Relaxed point defects in Th2YSeCuO5 (P4/nmm)

Each is one defect in a periodic cell, named by the atoms that it adds and removes. Nearby atoms may have rearranged, and its site needn't be the most stable one. Unless it was free, the lattice is the bulk crystal's, which may come from another functional.

Th in place of one O atom (Cu10O49Se10Th21Y10, charge +5, atomic moments summing to 0.7 μB), loosely relaxed in r2SCAN:
100
Lattice="7.8714 -3.9357 0 3.9357 7.8714 0 3.9357 0 19.8541" pbc="T T T"
Th 0.961 1.048 1.25
Th 4.908 1.069 1.247
Th 8.854 1.071 1.248
Th 4.886 4.97 1.255
Th 8.857 4.954 1.261
O 6.892 -2.87 2.746
O 8.828 -0.879 2.707
O 6.854 1.12 2.721
O 4.867 3.051 2.747
O 4.865 6.925 2.743
O 4.891 -0.906 2.789
O 2.921 1.075 2.846
O 10.779 1.105 2.786
O 8.837 3.04 2.796
O 6.861 4.961 2.821
Th 2.881 -0.933 3.88
Th 6.902 -0.841 3.945
Th 2.901 3.138 4.024
Th 6.808 2.983 4.073
Th 10.753 3.123 4.101
O 1.114 0.037 5.38
O 6.411 -2.581 5.505
O 8.85 -0.787 5.492
O 6.901 1.01 5.495
O 4.777 2.778 5.535
O 10.869 1.122 5.569
O 8.722 3.111 5.56
O 4.227 -0.608 6
O 6.442 5.264 5.982
Y 8.86 1.181 6.612
Y 8.071 -2.272 6.797
Y 8.597 4.95 6.782
Y 5.28 1.097 6.881
Y 4.572 4.426 6.959
Th 6.175 7.331 7.176
Se 11.053 3.024 8.115
Se 2.841 2.411 8.213
Se 6.961 2.917 8.266
Se 6.735 -0.779 8.578
Se 7.155 6.291 9.455
Cu 10.864 0.389 9.906
Cu 4.95 2.729 9.858
Cu 10.96 4.843 9.901
Cu 8.775 -1.134 9.967
Cu 9.568 2.699 10.026
Cu 3.162 0.854 10.107
Cu 12.466 2.702 10.147
Cu 7.079 1.377 10.171
Cu 7.106 4.024 10.417
Cu 5.347 -1.129 10.566
Se 8.935 -3.07 11.443
Se 9.023 0.824 11.412
Se 4.87 4.619 11.409
Se 9.138 4.58 11.546
Se 5.079 0.99 11.573
Y 6.953 6.863 13.142
Y 6.969 -1.047 13.178
Y 10.893 -1.026 13.161
Y 6.939 2.894 13.2
Y 10.891 2.908 13.181
O 10.881 -3 14.214
O 4.978 -1.028 14.202
O 8.926 -1.022 14.224
O 6.954 0.924 14.231
O 10.88 0.939 14.227
O 8.912 2.899 14.245
O 12.866 2.91 14.2
O 6.941 4.888 14.182
O 4.978 2.917 14.253
O 10.89 4.876 14.255
Th 4.964 0.957 15.608
Th 8.904 0.959 15.616
Th 12.836 0.968 15.603
Th 8.897 4.901 15.6
Th 12.843 4.9 15.61
O 10.863 -2.947 17.011
O 8.884 -0.992 17.024
O 6.918 0.985 17.027
O 10.86 0.993 17.016
O 4.946 2.948 17.015
O 8.879 2.951 17.015
O 12.819 2.953 17.007
O 6.92 4.926 17
O 10.853 4.929 17.028
O 8.885 6.88 17.007
Th 14.782 2.974 18.347
Th 6.907 -0.971 18.368
Th 10.843 -0.958 18.362
Th 6.896 2.973 18.351
Th 10.835 2.976 18.352
O 10.821 -2.915 19.81
O 8.86 -0.937 19.837
O 12.792 -0.933 19.803
O 6.883 1.024 19.838
O 10.816 1.032 19.807
O 8.851 3 19.8
O 12.8 3.01 19.805
O 6.884 4.962 19.807
O 10.821 4.957 19.844
O 8.86 6.936 19.805

Th in place of one O atom (Cu10O49Se10Th21Y10, charge -1, atomic moments summing to 0.6 μB), loosely relaxed in r2SCAN:
100
Lattice="7.8714 -3.9357 0 3.9357 7.8714 0 3.9357 0 19.8541" pbc="T T T"
Th 0.925 0.97 1.045
Th 8.827 0.974 1.403
Th 4.939 4.931 1.401
Th 8.882 4.908 1.383
Th 4.732 0.981 1.544
O 6.973 -2.976 2.801
O 5.031 -1.11 2.816
O 6.861 0.985 2.826
O 10.816 1.071 2.773
O 8.873 2.934 2.823
O 5.051 3.033 2.77
O 6.99 4.851 2.779
O 8.78 -0.932 2.862
O 4.891 6.904 2.853
Th 1.861 1.056 3.644
Th 6.925 2.886 4.232
Th 6.867 -0.953 4.262
Th 10.838 2.991 4.266
Th 3.279 3.337 4.328
Th 7.075 6.554 4.295
O 8.888 -0.953 5.642
O 4.956 -1.053 5.732
O 2.872 1.036 5.745
O 6.891 0.968 5.667
O 8.883 2.905 5.663
O 7.052 4.824 5.726
O 10.802 4.92 5.704
O 4.978 6.993 5.681
O 10.844 1.093 5.801
O 5.016 2.966 5.773
Y 4.87 0.966 6.708
Y 5.022 5.026 6.731
Y 8.836 0.961 6.788
Y 8.81 -2.895 6.865
Y 8.94 4.836 6.867
Se 6.891 -0.96 8.429
Se 10.824 -0.973 8.419
Se 6.914 2.931 8.431
Se 10.843 2.963 8.448
Se 6.912 6.891 8.412
Cu 8.86 -0.991 9.95
Cu 2.931 1.003 9.939
Cu 4.927 2.964 9.94
Cu 6.89 4.917 9.931
Cu 10.824 4.932 9.946
Cu 4.921 -0.991 9.964
Cu 6.894 0.993 9.993
Cu 10.818 0.973 9.952
Cu 8.854 2.955 9.966
Cu 12.837 2.954 9.951
Se 8.846 -2.956 11.505
Se 4.901 0.985 11.484
Se 8.864 0.978 11.508
Se 4.923 4.923 11.492
Se 8.853 4.924 11.502
Y 6.869 -0.988 13.093
Y 10.798 -0.993 13.093
Y 10.808 2.946 13.093
Y 6.865 2.953 13.089
Y 6.873 6.879 13.095
O 10.803 -2.96 14.193
O 4.906 -0.99 14.2
O 8.834 -0.991 14.21
O 6.868 0.985 14.179
O 10.804 0.979 14.201
O 4.898 2.948 14.195
O 12.773 2.943 14.207
O 8.838 2.951 14.203
O 6.87 4.913 14.205
O 10.808 4.912 14.203
Th 4.898 0.982 15.605
Th 8.823 0.989 15.589
Th 12.763 0.97 15.594
Th 8.849 4.916 15.598
Th 12.774 4.904 15.601
O 6.871 0.981 16.947
O 10.79 -2.961 16.973
O 8.833 -0.984 16.992
O 10.784 0.988 17.001
O 12.76 2.926 17.006
O 4.888 2.957 16.987
O 8.839 2.953 17.011
O 6.869 4.911 16.982
O 10.814 4.902 17.004
O 8.835 6.875 16.981
Th 6.9 -1.012 18.399
Th 10.764 -0.93 18.399
Th 14.709 2.905 18.367
Th 6.897 2.963 18.412
Th 10.782 2.929 18.472
O 10.8 -2.964 19.712
O 6.877 0.973 19.654
O 8.825 6.853 19.738
O 8.834 -1.003 19.832
O 12.744 -0.958 19.75
O 10.787 0.986 19.843
O 12.781 2.936 19.831
O 8.82 2.963 19.847
O 6.865 4.925 19.813
O 10.817 4.899 19.828

Th in place of one O atom (Cu10O49Se10Th21Y10, charge -3, atomic moments summing to 0.7 μB), loosely relaxed in r2SCAN:
100
Lattice="7.8714 -3.9357 0 3.9357 7.8714 0 3.9357 0 19.8541" pbc="T T T"
O 4.915 -1.044 0.014
O 2.951 0.937 0.001
O 6.887 4.871 0.014
Th 8.847 0.916 1.345
Th 0.982 0.912 1.36
Th 4.922 0.919 1.365
Th 4.921 4.842 1.35
Th 8.87 4.834 1.358
O 6.901 -3.055 2.708
O 8.838 -1.066 2.7
O 6.886 0.906 2.727
O 4.937 2.875 2.71
O 8.884 2.866 2.747
O 2.959 4.819 2.715
O 4.911 -1.083 2.796
O 2.948 0.872 2.793
O 6.907 4.823 2.808
O 4.943 6.777 2.792
Th 6.875 -1.092 4.121
Th 2.969 2.852 4.092
Th 10.857 2.824 4.157
Th 6.939 2.852 4.171
Th 6.894 6.748 4.179
O 8.878 -1.114 5.369
O 6.984 0.814 5.413
O 10.851 0.843 5.435
O 4.947 2.814 5.401
O 10.77 4.787 5.406
O 8.907 2.737 5.464
O 4.805 -1.088 5.729
O 6.909 4.826 5.746
O 5.024 6.798 5.703
Y 8.651 -2.906 6.636
Y 8.935 0.755 6.63
Y 5.139 0.954 6.606
Y 4.787 4.587 6.744
Y 8.996 4.564 6.771
Th 6.837 6.89 7.648
Se 2.927 2.647 7.926
Se 7.119 2.269 8.115
Se 10.728 2.562 8.366
Se 7.071 -1.583 8.481
Cu 6.857 4.369 9.045
Cu 4.842 0.388 9.416
Cu 8.865 5.694 9.447
Cu 12.268 4.297 9.46
Cu 4.852 5.541 9.547
Cu 10.463 0.324 9.775
Cu 4.83 3.082 9.904
Cu 10.448 -2.273 10.047
Cu 8.955 3.199 9.966
Cu 6.944 1.549 10.308
Se 6.727 7.053 10.313
Se 8.932 0.998 11.52
Se 8.698 -2.733 11.739
Se 5.039 1.239 11.689
Se 8.924 4.835 11.747
Se 12.582 1.004 11.882
Y 6.872 -0.955 13.122
Y 10.763 -0.934 13.12
Y 10.787 2.984 13.131
Y 6.868 3.037 13.15
Y 6.794 6.891 13.163
O 10.802 -2.926 14.291
O 4.88 -0.956 14.281
O 8.815 -0.947 14.347
O 6.87 1.024 14.299
O 8.821 2.972 14.336
O 10.757 1.007 14.367
O 4.886 2.972 14.354
O 12.746 2.983 14.367
O 6.853 4.956 14.353
O 10.796 4.963 14.36
Th 4.896 0.993 15.606
Th 8.82 1 15.635
Th 12.746 0.987 15.64
Th 8.836 4.935 15.628
Th 12.766 4.938 15.63
O 10.807 -2.97 17.063
O 8.835 -0.992 17.102
O 6.858 0.966 17.083
O 10.8 0.97 17.1
O 4.897 2.942 17.085
O 12.772 2.947 17.095
O 8.835 2.954 17.085
O 6.861 4.905 17.084
O 10.805 4.907 17.101
O 8.843 6.878 17.072
Th 6.878 -1.015 18.432
Th 10.811 -1.018 18.423
Th 6.869 2.925 18.42
Th 10.808 2.922 18.426
Th 14.747 2.92 18.415
O 10.821 -3.002 19.827
O 12.784 -1.044 19.83
O 10.811 0.935 19.841
O 8.845 2.894 19.835
O 12.784 2.898 19.84
O 6.886 4.874 19.835
O 8.851 6.832 19.851

Th in place of one Se atom (Cu10O50Se9Th21Y10, charge +2, atomic moments summing to 1.5 μB), loosely relaxed in r2SCAN:
100
Lattice="7.8714 -3.9357 0 3.9357 7.8714 0 3.9357 0 19.8541" pbc="T T T"
Th 0.985 0.987 1.43
Th 4.919 0.982 1.429
Th 8.861 0.985 1.429
Th 4.922 4.916 1.428
Th 8.858 4.92 1.415
O 6.887 -2.953 2.802
O 4.922 -0.987 2.799
O 8.857 -0.984 2.812
O 2.952 0.982 2.81
O 6.89 0.981 2.807
O 10.826 0.983 2.807
O 4.92 2.949 2.806
O 8.858 2.954 2.796
O 6.891 4.92 2.797
O 4.921 6.886 2.812
Th 2.953 -0.985 4.223
Th 6.89 -0.987 4.224
Th 2.953 2.948 4.225
Th 6.889 2.95 4.219
Th 10.823 2.95 4.222
O 4.922 -0.987 5.608
O 8.857 -0.99 5.629
O 2.949 0.979 5.624
O 6.889 0.982 5.611
O 10.824 0.981 5.61
O 4.922 2.948 5.611
O 8.855 2.949 5.608
O 6.888 4.915 5.61
O 10.828 4.916 5.621
O 4.92 6.886 5.625
Y 8.856 -2.957 6.729
Y 4.919 0.979 6.713
Y 8.858 0.982 6.713
Y 4.919 4.916 6.713
Y 8.859 4.917 6.712
Se 6.861 -0.951 8.379
Se 10.882 -0.984 8.375
Se 6.891 2.938 8.361
Se 10.768 2.926 8.374
Se 6.905 6.828 8.371
Cu 8.875 -1.289 9.805
Cu 12.766 3.208 9.849
Cu 4.916 -0.986 9.892
Cu 2.768 0.937 9.881
Cu 6.773 1.021 9.93
Cu 10.829 0.975 9.891
Cu 8.811 2.804 9.924
Cu 4.971 3.076 9.917
Cu 7.006 4.864 9.917
Cu 11.001 4.922 9.898
Se 8.837 0.825 11.421
Se 4.813 1.015 11.437
Se 8.946 4.874 11.436
Se 4.953 5.031 11.427
Th 8.872 -2.919 12.394
Y 10.608 2.78 13.045
Y 6.7 -0.76 13.061
Y 11.06 -0.789 13.064
Y 6.894 2.959 13.114
Y 7.072 6.676 13.054
O 10.756 -2.929 14.013
O 8.851 -1.054 14.014
O 12.807 3.053 13.974
O 10.905 4.917 13.995
O 4.919 -0.98 14.305
O 6.868 1.032 14.262
O 10.833 0.998 14.301
O 8.816 2.933 14.258
O 4.975 2.982 14.269
O 6.912 4.885 14.263
Th 4.913 1.007 15.675
Th 8.839 0.978 15.67
Th 12.818 0.999 15.676
Th 8.868 4.904 15.673
Th 12.796 4.927 15.712
O 10.824 -2.94 16.989
O 8.851 -0.983 16.987
O 6.872 0.985 17.03
O 10.828 0.986 17.046
O 8.861 2.936 17.027
O 4.92 2.976 17.031
O 12.804 2.959 16.981
O 6.911 4.924 17.03
O 10.83 4.915 16.984
O 8.859 6.89 17.047
Th 6.876 -0.973 18.481
Th 10.834 -0.968 18.483
Th 10.816 2.94 18.48
Th 14.777 2.946 18.482
Th 6.892 2.953 18.478
O 10.829 -2.951 19.827
O 8.858 -0.981 19.825
O 12.794 -0.981 19.845
O 6.887 0.984 19.845
O 8.859 2.949 19.842
O 12.794 2.95 19.822
O 6.893 4.921 19.843
O 10.823 4.921 19.824
O 10.826 0.985 19.85
O 8.858 6.889 19.852

Th in place of one Se atom (Cu10O50Se9Th21Y10, charge +4), loosely relaxed in r2SCAN:
100
Lattice="7.8714 -3.9357 0 3.9357 7.8714 0 3.9357 0 19.8541" pbc="T T T"
Th 8.858 4.917 1.431
Th 0.985 0.988 1.454
Th 4.917 0.98 1.454
Th 8.863 0.986 1.453
Th 4.925 4.913 1.454
O 6.886 -2.955 2.798
O 4.921 -0.99 2.804
O 8.856 -0.983 2.814
O 2.953 0.982 2.814
O 6.89 0.982 2.813
O 10.828 0.981 2.816
O 4.923 2.947 2.814
O 8.858 2.953 2.799
O 6.894 4.915 2.8
O 4.924 6.885 2.811
Th 2.956 -0.988 4.234
Th 6.888 -0.987 4.234
Th 6.891 2.949 4.235
Th 10.827 2.948 4.232
Th 2.954 2.95 4.239
O 4.922 -0.988 5.64
O 8.856 -0.989 5.631
O 2.953 0.98 5.627
O 6.887 0.975 5.63
O 10.825 0.981 5.643
O 8.864 2.945 5.624
O 4.918 2.951 5.63
O 6.893 4.92 5.627
O 10.827 4.915 5.622
O 4.923 6.885 5.628
Y 8.858 -2.957 6.713
Y 4.913 0.983 6.714
Y 8.855 0.973 6.713
Y 4.925 4.924 6.713
Y 8.868 4.911 6.712
Se 6.891 2.943 8.315
Se 6.929 -1.028 8.453
Se 10.796 -1.039 8.453
Se 10.852 2.993 8.454
Se 6.845 6.916 8.451
Cu 4.918 -0.984 9.826
Cu 6.765 1.022 9.824
Cu 10.818 0.978 9.835
Cu 8.81 2.801 9.822
Cu 4.965 3.092 9.817
Cu 7.016 4.866 9.822
Cu 8.867 -1.231 10.034
Cu 12.78 3.196 10.044
Cu 2.757 0.965 10.074
Cu 11.018 4.929 10.077
Se 8.811 0.913 11.407
Se 4.88 1.035 11.408
Se 8.892 4.857 11.409
Se 4.971 4.968 11.4
Th 8.856 -2.931 12.621
Y 6.649 -0.689 12.978
Y 11.137 -0.741 12.981
Y 10.528 2.728 12.968
Y 7.123 6.59 12.968
Y 6.893 2.954 13.09
O 10.763 -2.943 13.835
O 12.797 3.033 13.811
O 10.89 4.923 13.838
O 8.86 -1.043 13.872
O 6.87 1.022 14.25
O 4.919 -0.98 14.264
O 10.835 0.997 14.259
O 8.822 2.934 14.252
O 4.963 2.974 14.257
O 6.907 4.887 14.253
Th 4.948 0.994 15.693
Th 8.85 1.002 15.683
Th 12.804 0.961 15.696
Th 8.835 4.914 15.687
Th 12.794 4.931 15.849
O 12.798 2.964 16.948
O 10.817 -2.943 16.954
O 8.853 -0.991 16.963
O 6.883 0.982 17.017
O 10.826 0.984 17.033
O 8.861 2.944 17.017
O 4.923 2.964 17.02
O 6.902 4.921 17.02
O 10.834 4.919 16.955
O 8.857 6.887 17.036
Th 6.87 -0.959 18.515
Th 10.848 -0.963 18.513
Th 6.891 2.948 18.503
Th 10.806 2.93 18.511
Th 14.78 2.934 18.512
O 10.831 -2.953 19.813
O 8.86 -0.981 19.816
O 12.793 -0.977 19.845
O 6.883 0.982 19.845
O 10.826 0.983 19.849
O 8.86 2.944 19.842
O 12.793 2.947 19.81
O 6.899 4.92 19.842
O 10.82 4.92 19.81
O 8.857 6.887 19.848

Th in place of one Se atom (Cu10O50Se9Th21Y10, charge -2, atomic moments summing to 1.5 μB), loosely relaxed in r2SCAN:
100
Lattice="7.8714 -3.9357 0 3.9357 7.8714 0 3.9357 0 19.8541" pbc="T T T"
O 2.968 0.979 -0.001
O 6.906 0.985 0.006
Th 0.986 0.989 1.429
Th 4.925 0.988 1.426
Th 8.862 0.987 1.424
Th 4.923 4.923 1.424
Th 8.856 4.929 1.418
O 6.874 -2.94 2.781
O 4.902 -0.977 2.767
O 8.84 -0.979 2.783
O 2.941 0.987 2.787
O 6.882 0.988 2.771
O 10.813 0.994 2.768
O 4.9 2.957 2.763
O 8.838 2.963 2.765
O 6.877 4.936 2.771
O 4.898 6.897 2.769
Th 2.919 -0.964 4.234
Th 6.857 -0.973 4.234
Th 2.918 2.954 4.23
Th 6.857 2.962 4.214
Th 10.782 2.97 4.223
O 4.878 -0.967 5.532
O 6.842 1.01 5.525
O 10.769 0.988 5.511
O 4.884 2.97 5.527
O 6.851 4.925 5.55
O 4.86 6.909 5.524
O 8.814 -0.986 5.572
O 2.898 1.001 5.582
O 8.796 2.976 5.55
O 10.76 4.939 5.574
Y 4.871 1.031 6.738
Y 8.807 0.985 6.704
Y 4.866 4.947 6.697
Y 8.789 4.964 6.728
Y 8.793 -2.968 6.773
Se 10.651 2.903 8.094
Se 6.734 -0.812 8.16
Se 6.84 6.844 8.185
Se 10.799 -0.877 8.268
Se 6.754 2.886 8.314
Cu 10.205 -3.001 9.536
Cu 11.442 1.094 9.604
Cu 6.254 5.008 9.578
Cu 7.559 1.072 9.682
Cu 4.846 2.867 9.839
Cu 8.161 -1.717 9.857
Cu 12.041 3.595 9.968
Cu 9.663 2.767 10.336
Cu 5.911 -0.701 10.508
Cu 10.443 4.962 11.111
Se 8.132 4.653 11.157
Se 4.36 0.988 11.301
Se 8.9 0.868 11.607
Se 4.863 4.943 11.625
Th 9.124 -2.97 12.265
Y 7.159 6.56 13.038
Y 11.1 -0.78 13.142
Y 10.779 2.804 13.119
Y 6.973 2.922 13.126
Y 6.901 -0.866 13.194
O 10.986 4.892 14.127
O 10.889 -2.927 14.226
O 8.972 -1.036 14.196
O 12.947 2.985 14.153
O 5.007 -1.034 14.308
O 6.92 1.016 14.331
O 8.899 2.931 14.308
O 5.051 2.959 14.331
O 10.91 0.996 14.425
O 6.99 4.822 14.358
Th 4.941 0.988 15.649
Th 8.905 0.958 15.676
Th 12.895 1.002 15.683
Th 8.95 4.879 15.675
Th 12.887 4.903 15.67
O 8.904 -0.992 17.047
O 12.858 2.944 17.047
O 10.887 4.902 17.034
O 10.88 -2.953 17.068
O 6.929 0.975 17.077
O 10.877 0.982 17.108
O 8.908 2.928 17.066
O 4.966 2.961 17.07
O 6.972 4.915 17.085
O 8.906 6.874 17.065
Th 6.915 -0.984 18.464
Th 10.868 -0.973 18.477
Th 6.922 2.943 18.471
Th 10.861 2.94 18.477
Th 14.81 2.945 18.48
O 8.878 -0.98 19.834
O 8.881 2.95 19.841
O 12.819 2.952 19.837
O 6.908 4.919 19.85
O 10.84 4.921 19.835
O 8.882 6.891 19.847
O 10.843 -2.95 19.85
O 12.818 -0.983 19.852

Th in place of one Se atom (Cu10O50Se9Th21Y10, charge -4, atomic moments summing to 1.5 μB), loosely relaxed in r2SCAN:
100
Lattice="7.8714 -3.9357 0 3.9357 7.8714 0 3.9357 0 19.8541" pbc="T T T"
Th 0.892 1.001 1.403
Th 4.826 1.006 1.4
Th 8.771 0.999 1.401
Th 4.828 4.939 1.398
Th 8.763 4.936 1.391
O 6.759 -2.94 2.73
O 4.775 -0.97 2.723
O 8.711 -0.972 2.729
O 2.828 0.995 2.736
O 6.764 0.993 2.736
O 10.703 0.994 2.728
O 4.778 2.967 2.727
O 8.714 2.965 2.727
O 6.768 4.933 2.72
O 4.777 6.903 2.733
Th 2.776 -0.968 4.22
Th 6.694 -0.976 4.214
Th 10.637 2.946 4.214
Th 2.768 2.956 4.214
Th 6.713 2.956 4.206
O 4.711 -0.978 5.498
O 8.619 -0.989 5.489
O 2.731 0.994 5.497
O 6.66 0.993 5.495
O 10.593 0.97 5.464
O 8.636 2.948 5.501
O 4.718 2.952 5.477
O 6.686 4.922 5.46
O 10.582 4.919 5.493
O 4.704 6.885 5.482
Y 8.594 -2.96 6.703
Y 4.717 1.016 6.742
Y 8.603 0.969 6.723
Y 4.727 4.889 6.723
Y 8.61 4.91 6.736
Se 10.503 -0.949 8.04
Se 10.502 2.807 8.021
Se 6.568 6.82 8.033
Se 6.531 -0.939 8.159
Se 6.556 3.035 8.195
Cu 9.568 -2.808 9.441
Cu 12.208 3.033 9.817
Cu 9.721 3.012 10.221
Cu 5.183 3.234 10.223
Cu 11.025 5.09 10.189
Cu 5.335 -0.924 10.371
Cu 10.505 -0.794 10.41
Cu 7.953 -0.672 10.437
Cu 6.766 6.849 10.364
Cu 3.718 1.087 10.891
Se 5.961 1.223 11.333
Se 9.294 1.069 11.483
Se 8.824 4.83 11.504
Se 5.11 5.239 11.496
Th 9.065 -2.957 12.21
Y 6.916 -0.78 13.133
Y 11.151 -0.742 13.122
Y 10.783 2.855 13.095
Y 7.071 3.013 13.148
Y 7.185 6.743 13.144
O 10.954 -2.89 14.137
O 9.008 -0.988 14.102
O 12.95 3.041 14.2
O 10.978 4.951 14.165
O 5.124 3.033 14.311
O 5.07 -0.932 14.361
O 7.017 1.074 14.379
O 10.957 1.061 14.41
O 8.958 2.974 14.365
O 7.034 4.914 14.384
Th 8.945 -2.914 15.609
Th 4.983 1.052 15.63
Th 8.939 1 15.654
Th 12.912 1.065 15.656
Th 8.989 4.942 15.656
O 10.88 -2.91 17.019
O 8.885 -0.951 17.011
O 12.842 2.998 17.035
O 10.895 4.947 17.031
O 6.924 1.021 17.078
O 10.88 1.018 17.1
O 4.956 3.007 17.05
O 8.898 2.969 17.069
O 6.968 4.957 17.083
O 8.894 6.928 17.067
Th 10.825 -0.952 18.441
Th 6.88 -0.95 18.445
Th 14.773 2.983 18.448
Th 6.889 2.984 18.457
Th 10.827 2.977 18.456
O 10.772 -2.925 19.807
O 8.824 -0.958 19.804
O 12.753 -0.962 19.816
O 6.833 1.007 19.826
O 10.771 1.006 19.831
O 8.827 2.973 19.822
O 12.761 2.973 19.814
O 6.834 4.949 19.823
O 10.771 4.947 19.807
O 8.825 6.913 19.824

Th in place of one Se atom (Cu10O50Se9Th21Y10, charge +3, atomic moments summing to 0.8 μB), loosely relaxed in r2SCAN:
100
Lattice="7.8714 -3.9357 0 3.9357 7.8714 0 3.9357 0 19.8541" pbc="T T T"
Th 0.981 0.987 1.446
Th 4.919 0.979 1.446
Th 8.861 0.986 1.445
Th 4.926 4.915 1.444
Th 8.858 4.92 1.421
O 6.885 -2.952 2.801
O 4.92 -0.989 2.803
O 8.857 -0.983 2.813
O 2.952 0.982 2.811
O 6.89 0.983 2.811
O 10.828 0.982 2.812
O 4.921 2.948 2.811
O 8.859 2.954 2.799
O 6.893 4.916 2.801
O 4.922 6.885 2.813
Th 2.953 -0.986 4.233
Th 6.89 -0.985 4.233
Th 2.952 2.948 4.237
Th 6.89 2.947 4.232
Th 10.826 2.952 4.232
O 4.921 -0.988 5.626
O 8.857 -0.989 5.632
O 2.951 0.98 5.628
O 6.888 0.979 5.625
O 10.825 0.982 5.627
O 8.86 2.949 5.619
O 4.919 2.95 5.624
O 6.89 4.918 5.621
O 10.827 4.918 5.624
O 4.921 6.886 5.63
Y 8.857 -2.956 6.722
Y 4.916 0.981 6.713
Y 8.858 0.979 6.713
Y 4.921 4.921 6.714
Y 8.863 4.916 6.713
Se 6.892 2.948 8.341
Se 6.899 -0.99 8.412
Se 10.841 -1.009 8.415
Se 10.811 2.963 8.414
Se 6.873 6.876 8.409
Cu 4.917 -0.983 9.844
Cu 8.876 -1.252 9.941
Cu 6.76 1.023 9.868
Cu 10.823 0.979 9.863
Cu 8.812 2.792 9.872
Cu 4.969 3.104 9.867
Cu 7.028 4.87 9.868
Cu 2.771 0.955 9.998
Cu 12.771 3.21 9.953
Cu 11.005 4.934 10.001
Se 8.823 0.875 11.419
Se 4.85 1.026 11.421
Se 8.928 4.872 11.424
Se 4.962 5.016 11.415
Th 8.861 -2.945 12.534
Y 11.092 -0.77 13.009
Y 6.677 -0.728 13.009
Y 10.566 2.746 13.003
Y 7.1 6.637 13.005
Y 6.891 2.955 13.097
O 10.752 -2.942 13.909
O 8.855 -1.062 13.924
O 12.799 3.04 13.904
O 10.902 4.917 13.906
O 4.921 -0.982 14.281
O 6.874 1.026 14.254
O 10.83 0.989 14.276
O 8.817 2.935 14.253
O 4.967 2.972 14.256
O 6.907 4.883 14.253
Th 4.932 0.997 15.675
Th 8.847 0.991 15.671
Th 12.808 0.976 15.674
Th 8.848 4.91 15.675
Th 12.794 4.924 15.806
O 10.82 -2.943 16.965
O 8.851 -0.988 16.968
O 6.878 0.983 17.021
O 10.828 0.985 17.038
O 8.86 2.939 17.02
O 4.92 2.967 17.022
O 12.802 2.959 16.963
O 6.904 4.923 17.021
O 10.833 4.913 16.962
O 8.858 6.889 17.04
Th 6.872 -0.972 18.499
Th 10.839 -0.965 18.5
Th 10.81 2.935 18.499
Th 14.782 2.938 18.499
Th 6.892 2.954 18.49
O 10.831 -2.952 19.817
O 8.857 -0.979 19.818
O 12.793 -0.978 19.843
O 6.883 0.982 19.842
O 10.826 0.984 19.848
O 8.859 2.944 19.843
O 12.795 2.946 19.816
O 6.897 4.921 19.844
O 10.82 4.918 19.817
O 8.859 6.888 19.851

Th in place of one Se atom (Cu10O50Se9Th21Y10, charge +1, atomic moments summing to 0.7 μB), loosely relaxed in r2SCAN:
100
Lattice="7.8714 -3.9357 0 3.9357 7.8714 0 3.9357 0 19.8541" pbc="T T T"
Th 0.981 0.992 1.416
Th 4.915 0.991 1.417
Th 8.854 0.99 1.413
Th 4.918 4.925 1.415
Th 8.853 4.925 1.402
O 6.886 -2.959 2.781
O 4.924 -0.99 2.781
O 8.862 -0.986 2.794
O 2.952 0.974 2.79
O 6.89 0.975 2.792
O 10.824 0.975 2.783
O 4.922 2.948 2.794
O 8.859 2.95 2.775
O 6.891 4.911 2.78
O 4.923 6.884 2.796
Th 2.963 -1.006 4.206
Th 6.898 -0.999 4.213
Th 2.96 2.933 4.214
Th 6.896 2.932 4.214
Th 10.826 2.933 4.205
O 4.936 -1.012 5.576
O 8.87 -1.02 5.6
O 2.964 0.951 5.589
O 6.902 0.959 5.597
O 10.839 0.958 5.575
O 4.934 2.921 5.603
O 8.864 2.923 5.578
O 6.898 4.891 5.586
O 10.84 4.89 5.591
O 4.932 6.849 5.6
Y 8.871 -3.002 6.694
Y 4.927 0.947 6.712
Y 8.879 0.951 6.709
Y 4.927 4.886 6.708
Y 8.868 4.898 6.706
Se 10.789 2.823 8.321
Se 6.993 6.803 8.335
Se 6.934 -1.013 8.36
Se 10.891 -1.049 8.369
Se 6.956 2.922 8.362
Cu 9.003 -1.939 9.534
Cu 4.992 3.086 9.839
Cu 4.992 -1.027 9.882
Cu 6.907 0.937 9.868
Cu 10.828 0.891 9.901
Cu 8.882 2.766 9.943
Cu 10.905 4.723 9.874
Cu 7.021 4.884 9.918
Cu 12.819 3.17 9.965
Cu 2.944 0.516 10.387
Se 5.016 1.076 11.442
Se 4.975 4.976 11.427
Se 8.881 0.776 11.474
Se 9.004 4.888 11.468
Th 8.708 -2.741 12.341
Y 6.988 6.818 13.045
Y 11.037 -0.758 13.089
Y 10.592 2.819 13.072
Y 6.87 3.034 13.139
Y 6.644 -0.663 13.162
O 12.75 3.136 13.923
O 10.701 -2.85 13.974
O 8.79 -0.952 14.116
O 10.826 4.992 14.092
O 4.843 -0.894 14.344
O 10.825 1.042 14.32
O 6.841 1.131 14.335
O 4.947 3.034 14.306
O 8.799 2.986 14.281
O 6.879 4.96 14.265
Th 8.822 1.013 15.675
Th 4.878 1.069 15.697
Th 12.798 1.053 15.67
Th 8.852 4.959 15.658
Th 12.755 4.986 15.67
O 10.794 -2.893 16.989
O 8.826 -0.943 17.016
O 8.842 2.982 17.044
O 12.784 3.006 16.967
O 6.884 4.964 17.037
O 10.81 4.958 17.005
O 6.845 1.025 17.058
O 10.81 1.024 17.059
O 4.902 3.026 17.052
O 8.837 6.937 17.067
Th 6.86 -0.948 18.475
Th 10.809 -0.938 18.476
Th 6.88 2.985 18.477
Th 10.805 2.973 18.464
Th 14.759 2.978 18.465
O 10.818 -2.93 19.818
O 8.845 -0.964 19.831
O 12.779 -0.965 19.842
O 6.879 1.006 19.846
O 10.814 1.007 19.845
O 8.851 2.969 19.84
O 12.783 2.966 19.81
O 6.882 4.946 19.836
O 10.814 4.94 19.824
O 8.842 6.904 19.85
